Relaxed structures: P21/c MoO2(100) on R-3m LiCoO2(0001)

1 cell of MoO2(100) on 4 of LiCoO2(0001), with [010] along [1-100]; the film is strained by −0.2% and −0.5% in the plane and +0.3% along its normal. The learned potential PET-MAD placed the film on the substrate, for up to three pairs of terminations. DFT then relaxed up to 6 Å on each side of the interface, with the rest of the substrate held and the rest of the film rigid, and the same atoms of each slab alone.

The interface (16 Co, 16 Li, 12 Mo and 56 O atoms), relaxed in r2SCAN+rVV10:
100
Lattice="-4.2046 -2.4275 0 2.8031 -4.855 0 0 0 48" pbc="T T F"
Li -1.445 -4.071 7.46
Li -2.846 -1.644 7.46
O -0.018 -4.867 8.341
O -1.419 -2.439 8.341
O -2.791 -4.849 8.402
O -4.192 -2.421 8.402
Co -1.409 -5.669 9.406
Co -2.811 -3.242 9.406
Co 0.009 -3.233 9.358
Co -1.393 -0.806 9.358
O 1.386 -4.055 10.39
O -1.387 -4.038 10.405
O -2.788 -1.611 10.405
O -0.015 -1.627 10.39
Li -2.799 -4.854 11.703
Li 0.002 -4.857 11.696
Li -4.2 -2.426 11.703
Li -1.399 -2.43 11.696
O -1.401 -5.664 13.008
O -2.803 -3.237 13.008
O 0 -3.237 13.008
O -1.402 -0.809 13.008
Co -1.401 -4.046 14.029
Co 1.402 -4.046 14.029
Co -2.803 -1.618 14.029
Co 0 -1.618 14.029
O 0 -4.855 15.05
O -1.401 -2.428 15.05
O 1.401 -2.427 15.05
O 0 0 15.05
Li -1.401 -5.664 16.339
Li -2.803 -3.237 16.339
Li 0 -3.237 16.339
Li -1.402 -0.809 16.339
O -1.401 -4.046 17.628
O 1.402 -4.046 17.628
O -2.803 -1.618 17.628
O 0 -1.618 17.628
Co 0 -4.855 18.649
Co -1.401 -2.428 18.649
Co 1.401 -2.427 18.649
Co 0 0 18.649
O -1.401 -5.664 19.67
O -2.803 -3.237 19.67
O 0 -3.237 19.67
O -1.402 -0.809 19.67
Li 0.003 -6.468 20.982
Li -1.397 -4.041 20.984
Li 1.402 -4.041 20.975
Li 0.001 -1.617 20.974
O -1.384 -7.265 22.266
O -0.009 -4.851 22.257
O -2.791 -4.845 22.272
O -1.402 -2.427 22.253
Co -1.405 -5.662 23.306
Co 1.414 -5.651 23.265
Co -2.804 -3.231 23.301
Co 0.012 -3.225 23.276
O 0.029 -6.456 24.286
O 1.392 -4.054 24.264
O -1.385 -4.024 24.307
O -0.007 -1.61 24.251
Li -0.01 -4.856 25.332
Li -1.349 -2.384 25.329
O -0.008 -4.873 27.212
O -1.255 -2.351 27.207
Mo 1.638 -5.335 28.018
Mo -1.666 -4.006 28.019
O 1.921 -3.405 28.462
O -3.48 -3.288 28.463
O -0.625 -3.902 29.6
O -1.774 -1.33 29.6
Mo 1.234 -4.266 30.164
Mo -2.389 -3.122 30.165
O -1.177 -6.973 30.912
O 1.161 -2.387 30.914
O 0.364 -4.76 31.971
O -1.527 -2.614 31.971
Mo -0.343 -6.441 32.74
Mo 0.284 -2.843 32.743
O -2.065 -5.615 33.3
O 0.421 -0.935 33.295
O -0.339 -3.743 34.393
O -2.063 -1.497 34.394
Mo -0.975 -5.516 34.949
Mo -0.204 -1.833 34.949
O 2.529 -4.774 35.738
O -2.599 -4.499 35.738
O -0.14 -4.971 36.782
O -1.092 -2.284 36.778
Mo 1.634 -5.253 37.539
Mo -1.738 -3.962 37.539
O 1.835 -3.325 38.097
O -3.507 -3.173 38.097
O -0.678 -3.787 39.254
O -1.848 -1.227 39.254
Mo 1.265 -4.14 39.718
Mo -2.512 -3.084 39.718
O -1.314 -7.039 40.465
O 1.286 -2.303 40.467

The strained slab of P21/c MoO2(100) alone (12 Mo and 24 O atoms), relaxed in r2SCAN+rVV10:
36
Lattice="-4.2046 -2.4275 0 2.8031 -4.855 0 0 0 26.88" pbc="T T F"
O -0.013 -4.925 6.843
O -1.164 -2.353 6.844
Mo 1.618 -5.336 7.598
Mo -1.624 -3.971 7.598
O 1.905 -3.401 8.042
O -3.443 -3.252 8.042
O -0.621 -3.91 9.21
O -1.74 -1.318 9.21
Mo 1.248 -4.247 9.756
Mo -2.382 -3.107 9.756
O -1.166 -6.941 10.503
O 1.161 -2.363 10.505
O 0.375 -4.734 11.564
O -1.525 -2.596 11.565
Mo -0.337 -6.417 12.333
Mo 0.29 -2.818 12.336
O -2.059 -5.59 12.893
O 0.427 -0.911 12.888
O -0.333 -3.719 13.985
O -2.057 -1.472 13.986
Mo -0.969 -5.492 14.541
Mo -0.198 -1.809 14.541
O 2.536 -4.75 15.331
O -2.592 -4.475 15.331
O -0.134 -4.947 16.375
O -1.086 -2.26 16.371
Mo 1.641 -5.229 17.132
Mo -1.732 -3.937 17.131
O 1.841 -3.301 17.69
O -3.501 -3.149 17.69
O -0.672 -3.763 18.846
O -1.842 -1.203 18.847
Mo 1.271 -4.116 19.31
Mo -2.506 -3.06 19.31
O -1.308 -7.015 20.058
O 1.292 -2.279 20.059
